Relaxed structures from a DFT study of SiH2CH2CHCH2 adsorbed on Co/Si-terminated CoSi(100)

They can include metastable forms and reference structures, such as a clean host or a free molecule. Learned potentials proposed many of the starting structures, and made any amorphous part.

A slab (C3Co48H7Si49), relaxed in rev-vdW-DF2 with the first 48 atoms held:
107
Lattice="12.4992 0 0 -3.1248 9.3744 0 0 0 25" pbc="T T F"
Co 0 2.219 6
Co 6.25 2.219 6
Co 3.125 5.344 6
Co 9.374 5.344 6
Co 0 8.469 6
Co 6.25 8.469 6
Si 0.983 0 6.055
Si 7.232 0 6.055
Si 4.107 3.125 6.055
Si 10.357 3.125 6.055
Si 0.983 6.25 6.055
Si 7.232 6.25 6.055
Si 4.687 0.58 6.874
Si 10.937 0.58 6.874
Co 2.468 1.562 6.929
Co 8.718 1.562 6.929
Si 1.562 3.704 6.874
Si 7.812 3.704 6.874
Co -0.657 4.687 6.929
Co 5.593 4.687 6.929
Si -1.562 6.829 6.874
Si 4.687 6.829 6.874
Co 2.468 7.812 6.929
Co 8.718 7.812 6.929
Co 4.687 2.468 8.21
Co 10.937 2.468 8.21
Co 1.562 5.593 8.21
Co 7.812 5.593 8.21
Co -1.562 8.718 8.21
Co 4.687 8.718 8.21
Si 0.58 1.562 8.264
Si 6.829 1.562 8.264
Si 3.704 4.687 8.264
Si 9.954 4.687 8.264
Si 0.58 7.812 8.264
Si 6.829 7.812 8.264
Co 5.344 0 9.139
Co 11.594 0 9.139
Si 3.125 0.983 9.084
Si 9.374 0.983 9.084
Co 2.219 3.125 9.139
Co 8.469 3.125 9.139
Si 0 4.107 9.084
Si 6.25 4.107 9.084
Co -0.906 6.25 9.139
Co 5.344 6.25 9.139
Si 3.125 7.232 9.084
Si 9.374 7.232 9.084
Co 0.014 2.228 10.43
Co 6.264 2.216 10.423
Co 3.123 5.35 10.445
Co 9.386 5.34 10.422
Co 0.013 8.461 10.422
Co 6.266 8.459 10.42
Si 7.234 0.003 10.486
Si 4.112 3.125 10.489
Si 10.354 3.129 10.493
Si 0.982 6.248 10.514
Si 7.239 6.241 10.497
Si -2.143 9.372 10.478
Si 4.714 0.572 11.316
Si 10.938 0.556 11.303
Co 2.474 1.546 11.276
Co 8.727 1.531 11.309
Si 1.579 3.716 11.302
Si 7.824 3.687 11.306
Co -0.647 4.688 11.335
Co 5.618 4.651 11.312
Si -1.55 6.815 11.319
Si 4.712 6.813 11.291
Co 8.742 7.78 11.309
Co 2.474 7.804 11.35
Co 4.724 2.468 12.604
Co 10.956 2.461 12.595
Co 7.88 5.61 12.621
Co -1.525 8.74 12.6
Co 4.745 8.727 12.589
Co 1.639 5.629 12.739
Si 0.608 1.524 12.836
Si 0.582 7.843 12.773
Si 6.869 7.797 12.845
Si 6.848 1.513 12.886
Si 3.766 4.644 12.867
Si 9.993 4.67 12.884
Si 3.166 0.969 13.398
Co 2.19 3.084 13.408
Co 8.457 3.064 13.405
Si 0.048 3.961 13.397
Co 5.371 6.184 13.387
Si 3.28 7.161 13.437
Co 8.465 9.307 13.42
Si 9.456 0.932 13.479
Si 6.358 4.049 13.472
Co -0.835 6.169 13.529
Si 9.48 7.193 13.47
Co 2.219 9.246 13.563
Si 0.931 5.976 14.97
H -0.772 6.307 15.11
C 5.745 0.35 15.531
C 1.551 8.81 15.564
H 5.549 1.416 15.667
H 0.542 9.227 15.681
H 6.746 0.018 15.82
H 1.084 4.808 15.907
C 1.659 7.394 16.044
H 2.714 7.125 16.238
H 1.13 7.292 17.012

A slab (C3Co48H7Si49), relaxed in rev-vdW-DF2 with the first 48 atoms held:
107
Lattice="12.4992 0 0 -3.1248 9.3744 0 0 0 25" pbc="T T F"
Co 0 2.219 6
Co 6.25 2.219 6
Co 3.125 5.344 6
Co 9.374 5.344 6
Co 0 8.469 6
Co 6.25 8.469 6
Si 0.983 0 6.055
Si 7.232 0 6.055
Si 4.107 3.125 6.055
Si 10.357 3.125 6.055
Si 0.983 6.25 6.055
Si 7.232 6.25 6.055
Si 4.687 0.58 6.874
Si 10.937 0.58 6.874
Co 2.468 1.562 6.929
Co 8.718 1.562 6.929
Si 1.562 3.704 6.874
Si 7.812 3.704 6.874
Co -0.657 4.687 6.929
Co 5.593 4.687 6.929
Si -1.562 6.829 6.874
Si 4.687 6.829 6.874
Co 2.468 7.812 6.929
Co 8.718 7.812 6.929
Co 4.687 2.468 8.21
Co 10.937 2.468 8.21
Co 1.562 5.593 8.21
Co 7.812 5.593 8.21
Co -1.562 8.718 8.21
Co 4.687 8.718 8.21
Si 0.58 1.562 8.264
Si 6.829 1.562 8.264
Si 3.704 4.687 8.264
Si 9.954 4.687 8.264
Si 0.58 7.812 8.264
Si 6.829 7.812 8.264
Co 5.344 0 9.139
Co 11.594 0 9.139
Si 3.125 0.983 9.084
Si 9.374 0.983 9.084
Co 2.219 3.125 9.139
Co 8.469 3.125 9.139
Si 0 4.107 9.084
Si 6.25 4.107 9.084
Co -0.906 6.25 9.139
Co 5.344 6.25 9.139
Si 3.125 7.232 9.084
Si 9.374 7.232 9.084
Co 0.013 2.22 10.425
Co 6.265 2.219 10.421
Co 3.129 5.334 10.437
Co 9.382 5.342 10.424
Co 0.008 8.473 10.429
Co 6.26 8.459 10.426
Si 0.985 0.004 10.485
Si 4.112 3.135 10.49
Si 10.353 3.126 10.49
Si 0.986 6.244 10.495
Si 7.234 6.244 10.498
Si 4.109 9.372 10.493
Si 4.708 0.588 11.277
Si 10.938 0.556 11.301
Co 8.734 1.533 11.312
Co 2.471 1.575 11.334
Si 1.587 3.704 11.308
Si 7.823 3.695 11.306
Co -0.652 4.689 11.311
Co 5.618 4.659 11.318
Si -1.553 6.815 11.318
Si 4.695 6.81 11.304
Co 2.487 7.774 11.316
Co 8.74 7.78 11.313
Co 4.728 2.495 12.605
Co 10.969 2.467 12.604
Co 7.877 5.616 12.628
Co -1.538 8.731 12.611
Co 4.732 8.733 12.606
Co 1.635 5.592 12.685
Si 0.581 7.839 12.735
Si 0.596 1.498 12.798
Si 6.854 7.793 12.839
Si 6.86 1.553 12.866
Si 3.74 4.627 12.875
Si 9.995 4.676 12.877
Si 3.229 0.93 13.439
Co 8.469 3.073 13.402
Si 0.04 3.978 13.363
Co 5.34 6.186 13.408
Co 2.202 9.336 13.366
Co 8.457 9.305 13.422
Si 9.461 0.931 13.477
Si 6.356 4.068 13.482
Co -0.815 6.138 13.533
Si 3.239 7.188 13.469
Si 9.477 7.187 13.475
Co 2.157 3.014 13.6
Si 0.986 6.154 14.908
H -0.769 6.253 15.105
C 2.499 2.411 15.555
C 1.458 3.38 15.56
H 1.29 7.441 15.634
H 0.448 2.982 15.732
H 2.247 1.379 15.824
H 3.503 2.723 15.858
C 1.657 4.787 16.055
H 2.733 5.012 16.16
H 1.201 4.907 17.055

A slab (C3Co48H7Si49), relaxed in rev-vdW-DF2 with the first 48 atoms held:
107
Lattice="12.4992 0 0 -3.1248 9.3744 0 0 0 25" pbc="T T F"
Co 0 2.219 6
Co 6.25 2.219 6
Co 3.125 5.344 6
Co 9.374 5.344 6
Co 0 8.469 6
Co 6.25 8.469 6
Si 0.983 0 6.055
Si 7.232 0 6.055
Si 4.107 3.125 6.055
Si 10.357 3.125 6.055
Si 0.983 6.25 6.055
Si 7.232 6.25 6.055
Si 4.687 0.58 6.874
Si 10.937 0.58 6.874
Co 2.468 1.562 6.929
Co 8.718 1.562 6.929
Si 1.562 3.704 6.874
Si 7.812 3.704 6.874
Co -0.657 4.687 6.929
Co 5.593 4.687 6.929
Si -1.562 6.829 6.874
Si 4.687 6.829 6.874
Co 2.468 7.812 6.929
Co 8.718 7.812 6.929
Co 4.687 2.468 8.21
Co 10.937 2.468 8.21
Co 1.562 5.593 8.21
Co 7.812 5.593 8.21
Co -1.562 8.718 8.21
Co 4.687 8.718 8.21
Si 0.58 1.562 8.264
Si 6.829 1.562 8.264
Si 3.704 4.687 8.264
Si 9.954 4.687 8.264
Si 0.58 7.812 8.264
Si 6.829 7.812 8.264
Co 5.344 0 9.139
Co 11.594 0 9.139
Si 3.125 0.983 9.084
Si 9.374 0.983 9.084
Co 2.219 3.125 9.139
Co 8.469 3.125 9.139
Si 0 4.107 9.084
Si 6.25 4.107 9.084
Co -0.906 6.25 9.139
Co 5.344 6.25 9.139
Si 3.125 7.232 9.084
Si 9.374 7.232 9.084
Co 0.008 2.215 10.423
Co 6.252 2.212 10.435
Co 9.384 5.335 10.424
Co 3.134 5.351 10.43
Co 0.014 8.473 10.427
Co 6.268 8.467 10.418
Si 0.979 0.001 10.491
Si 7.238 0.009 10.488
Si 4.109 3.121 10.499
Si 10.359 3.118 10.497
Si 7.233 6.245 10.493
Si 0.983 6.259 10.488
Si 4.714 0.582 11.314
Si 10.948 0.567 11.307
Co 8.746 1.533 11.31
Co 2.475 1.562 11.318
Si 1.571 3.692 11.313
Si 7.821 3.686 11.303
Co 5.613 4.647 11.321
Co -0.637 4.654 11.309
Si -1.56 6.804 11.299
Si 4.711 6.832 11.278
Co 2.468 7.828 11.34
Co 8.732 7.78 11.312
Co 11.003 2.489 12.627
Co 1.59 5.611 12.607
Co 7.855 5.606 12.607
Co -1.533 8.709 12.6
Co 4.744 8.734 12.595
Co 4.754 2.469 12.692
Si 3.707 4.714 12.743
Si 9.981 4.668 12.845
Si 0.606 7.761 12.831
Si 0.62 1.547 12.875
Si 6.876 1.511 12.856
Si 6.863 7.798 12.866
Si 3.16 0.847 13.375
Co 8.468 3.062 13.403
Co -0.912 6.18 13.413
Co 5.327 6.206 13.372
Si 3.223 7.189 13.434
Co 8.47 9.32 13.403
Si 9.476 0.944 13.481
Co 2.295 3.027 13.518
Si 0.103 4.065 13.466
Si 6.366 4.054 13.479
Si 9.461 7.175 13.473
Co 2.201 9.303 13.582
Si 4.075 2.961 14.92
H 2.328 3.179 15.084
C 5.582 0.596 15.538
C 2.338 8.562 15.548
H 6.599 1.005 15.596
H 4.445 4.24 15.634
H 3.225 7.97 15.803
H 1.394 8.107 15.86
C 4.52 1.512 16.092
H 3.591 0.946 16.286
H 4.855 1.931 17.058

A slab (C3Co48H7Si49), relaxed in rev-vdW-DF2 with the first 48 atoms held:
107
Lattice="12.4992 0 0 -3.1248 9.3744 0 0 0 25" pbc="T T F"
Co 0 2.219 6
Co 6.25 2.219 6
Co 3.125 5.344 6
Co 9.374 5.344 6
Co 0 8.469 6
Co 6.25 8.469 6
Si 0.983 0 6.055
Si 7.232 0 6.055
Si 4.107 3.125 6.055
Si 10.357 3.125 6.055
Si 0.983 6.25 6.055
Si 7.232 6.25 6.055
Si 4.687 0.58 6.874
Si 10.937 0.58 6.874
Co 2.468 1.562 6.929
Co 8.718 1.562 6.929
Si 1.562 3.704 6.874
Si 7.812 3.704 6.874
Co -0.657 4.687 6.929
Co 5.593 4.687 6.929
Si -1.562 6.829 6.874
Si 4.687 6.829 6.874
Co 2.468 7.812 6.929
Co 8.718 7.812 6.929
Co 4.687 2.468 8.21
Co 10.937 2.468 8.21
Co 1.562 5.593 8.21
Co 7.812 5.593 8.21
Co -1.562 8.718 8.21
Co 4.687 8.718 8.21
Si 0.58 1.562 8.264
Si 6.829 1.562 8.264
Si 3.704 4.687 8.264
Si 9.954 4.687 8.264
Si 0.58 7.812 8.264
Si 6.829 7.812 8.264
Co 5.344 0 9.139
Co 11.594 0 9.139
Si 3.125 0.983 9.084
Si 9.374 0.983 9.084
Co 2.219 3.125 9.139
Co 8.469 3.125 9.139
Si 0 4.107 9.084
Si 6.25 4.107 9.084
Co -0.906 6.25 9.139
Co 5.344 6.25 9.139
Si 3.125 7.232 9.084
Si 9.374 7.232 9.084
Co -0.002 2.211 10.435
Co 6.269 2.214 10.427
Co 3.136 5.337 10.421
Co 9.38 5.353 10.439
Co 0.016 8.472 10.421
Co 6.265 8.467 10.423
Si 4.113 3.132 10.482
Si 10.354 3.124 10.502
Si 0.983 6.248 10.483
Si 7.233 6.259 10.51
Si -2.138 9.373 10.484
Si 4.111 9.368 10.486
Si 4.713 0.562 11.288
Si 10.947 0.594 11.3
Co 8.746 1.548 11.295
Co 2.489 1.562 11.318
Si 1.582 3.691 11.319
Si 7.813 3.702 11.31
Co -0.657 4.654 11.308
Co 5.608 4.656 11.308
Si -1.56 6.818 11.303
Si 4.693 6.801 11.303
Co 2.487 7.775 11.31
Co 8.711 7.833 11.366
Co 4.729 2.478 12.591
Co 1.597 5.597 12.589
Co 7.853 5.614 12.636
Co -1.51 8.725 12.594
Co 4.717 8.713 12.599
Co 11.003 2.459 12.749
Si 0.654 1.508 12.764
Si 6.841 1.553 12.841
Si 0.618 7.777 12.845
Si 3.715 4.638 12.877
Si 9.978 4.68 12.865
Si 6.862 7.777 12.887
Si 3.248 0.895 13.417
Si 9.357 0.886 13.389
Co 8.456 3.057 13.414
Si 0.066 4.11 13.425
Co -0.921 6.213 13.413
Co 5.322 6.184 13.41
Co 2.224 9.307 13.393
Si 6.331 4.067 13.475
Si 3.215 7.162 13.474
Si 9.471 7.207 13.499
Co 8.475 9.35 13.536
Co 2.208 2.995 13.564
Si 11.368 1.748 14.974
H 11.707 0.049 15.116
C 2.608 3.466 15.529
C 1.709 2.386 15.584
H 3.674 3.291 15.693
H 2.129 1.387 15.752
H 2.257 4.47 15.782
H 10.2 1.821 15.923
C 0.283 2.507 16.032
H 0.011 3.567 16.196
H 0.171 2.005 17.013

A slab (C3Co48H7Si49), relaxed in rev-vdW-DF2 with the first 48 atoms held:
107
Lattice="12.4992 0 0 -3.1248 9.3744 0 0 0 25" pbc="T T F"
Co 0 2.219 6
Co 6.25 2.219 6
Co 3.125 5.344 6
Co 9.374 5.344 6
Co 0 8.469 6
Co 6.25 8.469 6
Si 0.983 0 6.055
Si 7.232 0 6.055
Si 4.107 3.125 6.055
Si 10.357 3.125 6.055
Si 0.983 6.25 6.055
Si 7.232 6.25 6.055
Si 4.687 0.58 6.874
Si 10.937 0.58 6.874
Co 2.468 1.562 6.929
Co 8.718 1.562 6.929
Si 1.562 3.704 6.874
Si 7.812 3.704 6.874
Co -0.657 4.687 6.929
Co 5.593 4.687 6.929
Si -1.562 6.829 6.874
Si 4.687 6.829 6.874
Co 2.468 7.812 6.929
Co 8.718 7.812 6.929
Co 4.687 2.468 8.21
Co 10.937 2.468 8.21
Co 1.562 5.593 8.21
Co 7.812 5.593 8.21
Co -1.562 8.718 8.21
Co 4.687 8.718 8.21
Si 0.58 1.562 8.264
Si 6.829 1.562 8.264
Si 3.704 4.687 8.264
Si 9.954 4.687 8.264
Si 0.58 7.812 8.264
Si 6.829 7.812 8.264
Co 5.344 0 9.139
Co 11.594 0 9.139
Si 3.125 0.983 9.084
Si 9.374 0.983 9.084
Co 2.219 3.125 9.139
Co 8.469 3.125 9.139
Si 0 4.107 9.084
Si 6.25 4.107 9.084
Co -0.906 6.25 9.139
Co 5.344 6.25 9.139
Si 3.125 7.232 9.084
Si 9.374 7.232 9.084
Co -0.007 2.206 10.435
Co 6.266 2.216 10.428
Co 3.134 5.332 10.425
Co 9.381 5.357 10.441
Co 0.018 8.467 10.422
Co 6.263 8.466 10.427
Si 4.113 3.131 10.48
Si 10.351 3.127 10.5
Si 0.984 6.245 10.488
Si 7.233 6.262 10.51
Si -2.134 9.367 10.478
Si 4.108 9.369 10.488
Si 4.709 0.567 11.286
Si 10.942 0.596 11.3
Co 8.745 1.549 11.294
Co 2.493 1.557 11.309
Si 1.574 3.686 11.309
Si 7.814 3.706 11.308
Co -0.657 4.655 11.304
Co 5.609 4.659 11.313
Si -1.555 6.821 11.306
Si 4.69 6.803 11.304
Co 2.485 7.775 11.311
Co 8.714 7.837 11.373
Co 4.713 2.493 12.596
Co 1.601 5.58 12.603
Co 7.849 5.62 12.639
Co -1.51 8.733 12.597
Co 4.714 8.714 12.603
Si 0.633 1.5 12.716
Si 6.836 1.563 12.84
Co 10.998 2.472 12.756
Si 3.705 4.631 12.845
Si 9.976 4.692 12.871
Si 0.623 7.78 12.859
Si 6.857 7.777 12.884
Si 3.242 0.906 13.433
Si 9.354 0.89 13.388
Co 8.457 3.061 13.41
Si 0.06 4.109 13.43
Co -0.914 6.213 13.418
Co 5.311 6.183 13.416
Co 2.216 9.325 13.387
Si 6.337 4.065 13.474
Si 3.202 7.176 13.477
Si 9.476 7.21 13.506
Co 8.478 9.356 13.541
Co 2.156 2.967 13.594
Si 11.339 1.772 14.969
H 11.742 0.092 15.12
C 2.561 2.156 15.47
C 1.503 3.109 15.56
H 2.313 1.121 15.75
H 3.57 2.46 15.76
H 1.8 4.125 15.849
H 10.174 1.767 15.924
C 0.135 2.692 16.055
H -0.434 3.583 16.379
H 0.24 2.061 16.959
